Relaxed crystal structures

Sr2ZnGe (P21/m), relaxed in r2SCAN:
{"group": "P2_1/m", "cell": {"a": 6.526, "b": 4.439, "c": 8.744, "beta": 109.83}, "sites": [["Sr", "2e", 0.2103, 0.25, 0.4239], ["Sr", "2e", 0.2227, 0.25, 0.9336], ["Zn", "2e", 0.6153, 0.25, 0.7757], ["Ge", "2e", 0.6361, 0.25, 0.2854]]}

MgZnAs2 (Pca21), relaxed in r2SCAN:
{"group": "Pca2_1", "cell": {"a": 7.592, "b": 5.637, "c": 7.729}, "sites": [["Zn", "4a", 0.1032, 0.2235, 0.861], ["Mg", "4a", 0.8584, 0.2908, 0.1468], ["As", "4a", 0.0486, 0.896, 0.0831], ["As", "4a", 0.9067, 0.607, 0.8916]]}

ZnSiAs2 (Pmc21), relaxed in r2SCAN:
{"group": "Pmc2_1", "cell": {"a": 3.873, "b": 6.861, "c": 6.468}, "sites": [["Zn", "2a", 0, 0.3254, 0], ["Si", "2b", 0.5, 0.8419, -0.0054], ["As", "2a", 0, 0.3329, 0.3784], ["As", "2b", 0.5, 0.8406, 0.3615]]}

ZnSiAs2 (P-4m2), relaxed in r2SCAN:
{"group": "P-4m2", "cell": {"a": 3.887, "c": 5.667}, "sites": [["Zn", "1a", 0, 0, 0], ["Si", "1c", 0.5, 0.5, 0.5], ["As", "2g", 0, 0.5, 0.2534]]}

ZnSiAs2 (Pna21), relaxed in r2SCAN:
{"group": "Pna2_1", "cell": {"a": 6.735, "b": 7.892, "c": 6.465}, "sites": [["Zn", "4a", 0.0891, 0.624, 0], ["Si", "4a", 0.0756, 0.1264, -0.0022], ["As", "4a", 0.072, 0.1202, 0.3653], ["As", "4a", 0.0924, 0.6295, 0.3797]]}
